Relaxed structures: Cmce LaOS(201) on R3m GeTe(11-20)

2 cells of LaOS(201) on 4 of GeTe(11-20), with [010] along [2-201]; the film is strained by +2.4% and −3.6% in the plane and +1.1% along its normal. The learned potential PET-MAD placed the film on the substrate, for up to three pairs of terminations. DFT then relaxed up to 6 Å on each side of the interface, with the rest of the substrate held and the rest of the film rigid, and the same atoms of each slab alone.

The interface (44 Ge, 36 La, 36 O, 36 S and 44 Te atoms), relaxed in r2SCAN+rVV10:
196
Lattice="0.281 6.0019 0 -17.278 0 0 0 0 56" pbc="T T F"
Te -13.173 2.761 6.578
Te -8.854 2.761 6.578
Te -4.534 2.761 6.578
Te -0.215 2.761 6.578
Ge -13.258 0.068 6.848
Ge -8.939 0.068 6.848
Ge -4.619 0.068 6.848
Ge -0.3 0.068 6.848
Ge -15.198 2.937 8.459
Ge -10.879 2.937 8.459
Ge -6.559 2.937 8.459
Ge -2.24 2.937 8.459
Te -15.194 5.783 8.652
Te -10.875 5.783 8.652
Te -6.555 5.783 8.652
Te -2.236 5.783 8.652
Te -13.136 2.795 10.845
Te -8.817 2.795 10.845
Te -4.497 2.795 10.845
Te -0.178 2.795 10.845
Ge -13.045 0.078 10.924
Ge -8.726 0.078 10.924
Ge -4.406 0.078 10.924
Ge -0.087 0.078 10.924
Ge -14.996 2.988 12.908
Ge -10.677 2.988 12.908
Ge -6.358 2.988 12.908
Ge -2.038 2.988 12.908
Te -15.145 5.795 12.908
Te -10.825 5.795 12.908
Te -6.506 5.795 12.908
Te -2.186 5.795 12.908
Te -13.126 2.794 14.997
Te -8.806 2.794 14.997
Te -4.487 2.794 14.997
Te -0.167 2.794 14.997
Ge -12.696 5.989 14.997
Ge -8.377 5.989 14.997
Ge -4.057 5.989 14.997
Ge 0.262 5.989 14.997
Ge -14.996 2.988 17.085
Ge -10.677 2.988 17.085
Ge -6.358 2.988 17.085
Ge -2.038 2.988 17.085
Te -15.145 5.795 17.085
Te -10.825 5.795 17.085
Te -6.506 5.795 17.085
Te -2.186 5.795 17.085
Te -13.126 2.794 19.173
Te -8.806 2.794 19.173
Te -4.487 2.794 19.173
Te -0.167 2.794 19.173
Ge -12.696 5.989 19.173
Ge -8.377 5.989 19.173
Ge -4.057 5.989 19.173
Ge 0.262 5.989 19.173
Ge -14.996 2.988 21.262
Ge -10.677 2.988 21.262
Ge -6.358 2.988 21.262
Ge -2.038 2.988 21.262
Te -15.145 5.795 21.262
Te -10.825 5.795 21.262
Te -6.506 5.795 21.262
Te -2.186 5.795 21.262
Ge -4.464 0.052 23.136
Ge -13.082 0.019 23.18
Te -4.542 2.739 23.306
Ge -8.514 5.943 23.299
Te -13.152 2.737 23.425
Te -8.81 2.732 23.352
Te -0.173 2.863 23.369
Ge -0.083 0.019 23.457
Ge -10.792 2.83 25.273
Ge -2.19 2.891 25.272
Te -6.678 5.405 25.288
Te -2.491 0.132 25.521
Te -10.918 5.578 25.474
Te -15.191 5.893 25.55
Ge -15.234 2.829 26
Ge -6.212 1.765 26.463
Ge -8.73 5.568 27.027
Ge -0.106 5.861 27.162
Te -8.787 2.275 27.468
Te -0.44 3.189 27.479
Te -13.589 2.801 28.211
Te -5.235 0.174 28.492
Ge -12.7 5.998 28.688
Ge -4.128 2.759 28.878
O -14.286 5.857 29.589
La -16.309 1.34 29.769
La -7.537 4.406 29.823
S -1.846 0.502 29.854
O -5.596 3.181 29.88
S -10.399 3.698 29.924
S -2.75 2.048 30.968
S -11.338 5.234 31.03
La -14.364 4.412 31.383
La -5.891 1.475 31.463
O -16.267 2.91 31.512
O -7.533 5.965 31.559
O -7.701 2.937 31.729
O -16.163 5.885 31.713
La -9.636 1.553 31.97
La -0.823 4.501 31.971
S -12.547 2.212 32.262
S -3.745 5.206 32.253
S -13.567 0.744 33.352
S -4.764 3.747 33.36
La -16.504 1.442 33.528
La -7.74 4.482 33.546
O -0.988 3.02 33.845
O -9.777 0.049 33.856
O -1.101 0.002 33.873
O -9.613 3.029 33.882
La -2.886 1.504 34.224
La -11.395 4.523 34.218
S -5.923 0.735 34.425
S -14.437 3.744 34.4
S -6.785 2.276 35.551
S -15.283 5.277 35.551
La -9.777 1.481 35.759
La -0.998 4.482 35.759
O -11.554 2.979 36.108
O -2.887 2.965 36.118
O -11.385 5.966 36.118
O -2.775 5.98 36.108
La -13.443 1.538 36.444
La -4.664 4.539 36.444
S -16.403 2.242 36.659
S -7.623 5.243 36.659
S -0.117 0.773 37.773
S -8.616 3.775 37.773
La -3.08 1.48 37.995
La -11.579 4.481 37.995
O -4.969 0.042 38.334
O -13.638 0.057 38.323
O -13.468 3.043 38.334
O -4.858 3.058 38.323
La -6.746 1.536 38.679
La -15.245 4.537 38.679
S -9.733 0.728 38.881
S -0.954 3.729 38.881
S -10.642 2.276 40.004
S -1.862 5.277 40.004
La -13.634 1.481 40.212
La -4.854 4.482 40.212
O -15.411 2.979 40.561
O -6.744 2.965 40.571
O -15.242 5.966 40.571
O -6.632 5.98 40.561
La -0.022 1.538 40.897
La -8.521 4.539 40.897
S -2.982 2.242 41.112
S -11.48 5.243 41.112
S -3.974 0.773 42.226
S -12.473 3.775 42.226
La -6.937 1.48 42.448
La -15.436 4.481 42.448
O -8.826 0.042 42.786
O -0.217 0.057 42.776
O -0.047 3.043 42.786
O -8.715 3.058 42.776
La -10.603 1.536 43.132
La -1.824 4.537 43.132
S -13.59 0.728 43.334
S -4.811 3.729 43.334
S -14.475 2.253 44.499
S -5.696 5.254 44.499
La -0.198 1.488 44.65
La -8.697 4.489 44.65
O -10.534 2.921 45.046
O -2.055 2.954 44.964
O -1.754 5.922 45.046
O -10.554 5.955 44.964
La -3.867 1.473 45.3
La -12.365 4.474 45.3
S -6.821 2.315 45.585
S -15.32 5.316 45.585
S -7.847 0.782 46.606
S -16.345 3.784 46.606
La -10.739 1.286 46.885
La -1.959 4.287 46.885
O -12.483 2.938 47.102
O -3.704 5.939 47.102
O -4.014 2.966 47.37
O -12.512 5.967 47.37
La -14.445 1.737 47.661
La -5.665 4.738 47.661
S -0.947 1.368 47.886
S -9.445 4.369 47.886
La -3.772 1.281 48.963
La -12.271 4.282 48.963
S -1.197 2.777 49.416
O -13.863 2.87 49.402
S -9.696 5.778 49.416
O -5.083 5.871 49.402

The strained slab of Cmce LaOS(201) alone (36 La, 36 O and 36 S atoms), relaxed in r2SCAN+rVV10:
108
Lattice="0.281 6.0019 0 -17.278 0 0 0 0 33.6" pbc="T T F"
S -1.893 0.16 6.849
S -10.389 3.162 6.848
O -6.231 2.841 6.875
O -14.732 5.842 6.874
La -16.546 1.296 7.194
La -7.764 4.297 7.194
S -2.199 1.594 8.369
S -10.694 4.596 8.37
La -5.877 1.602 8.621
La -14.377 4.603 8.62
O -7.717 0.034 8.783
O -16.218 3.035 8.783
O -7.747 2.992 9.12
O -16.247 5.994 9.119
La -9.635 1.592 9.337
La -0.857 4.593 9.337
S -12.553 2.255 9.567
S -3.774 5.255 9.569
S -13.547 0.717 10.597
S -4.768 3.717 10.599
La -16.524 1.525 10.879
La -7.745 4.526 10.879
O -9.806 0.057 11.159
O -1.026 3.058 11.159
O -1.096 0.019 11.298
O -9.595 3.02 11.298
La -2.904 1.483 11.559
La -11.402 4.484 11.559
S -5.94 0.773 11.708
S -14.438 3.774 11.707
S -6.805 2.274 12.887
S -15.303 5.275 12.887
La -9.797 1.48 13.095
La -1.018 4.481 13.095
O -11.574 2.977 13.444
O -2.795 5.978 13.444
O -2.907 2.963 13.454
O -11.405 5.964 13.454
La -13.463 1.536 13.78
La -4.683 4.537 13.78
S -16.423 2.24 13.995
S -7.643 5.241 13.995
S -0.137 0.772 15.109
S -8.636 3.773 15.109
La -3.1 1.478 15.331
La -11.599 4.479 15.331
O -4.989 0.04 15.67
O -13.658 0.055 15.659
O -13.488 3.041 15.67
O -4.878 3.056 15.659
La -6.766 1.534 16.015
La -15.265 4.535 16.015
S -9.753 0.726 16.217
S -0.974 3.727 16.217
S -10.662 2.274 17.34
S -1.882 5.275 17.34
La -13.654 1.48 17.548
La -4.874 4.481 17.548
O -15.431 2.977 17.897
O -6.764 2.963 17.907
O -15.262 5.964 17.907
O -6.652 5.978 17.897
La -0.042 1.536 18.233
La -8.54 4.537 18.233
S -3.002 2.24 18.448
S -11.5 5.241 18.448
S -3.994 0.772 19.562
S -12.493 3.773 19.562
La -6.957 1.478 19.784
La -15.456 4.479 19.784
O -8.846 0.04 20.123
O -0.237 0.055 20.112
O -0.067 3.041 20.123
O -8.735 3.056 20.112
La -10.623 1.534 20.468
La -1.844 4.535 20.468
S -13.61 0.726 20.67
S -4.831 3.727 20.67
S -14.495 2.251 21.836
S -5.716 5.252 21.836
La -0.218 1.486 21.986
La -8.717 4.487 21.986
O -2.075 2.952 22.3
O -10.574 5.953 22.3
O -10.554 2.919 22.382
O -1.774 5.92 22.382
La -3.887 1.471 22.636
La -12.385 4.472 22.636
S -6.841 2.313 22.921
S -15.34 5.314 22.921
S -7.867 0.781 23.942
S -16.365 3.782 23.942
La -10.759 1.284 24.221
La -1.979 4.285 24.221
O -12.503 2.937 24.438
O -3.724 5.938 24.438
O -4.034 2.964 24.706
O -12.532 5.965 24.706
La -14.465 1.735 24.997
La -5.685 4.736 24.997
S -0.967 1.366 25.222
S -9.466 4.367 25.222
La -3.792 1.28 26.299
La -12.291 4.28 26.299
O -13.883 2.868 26.738
O -5.103 5.869 26.738
S -1.217 2.776 26.752
S -9.716 5.776 26.752
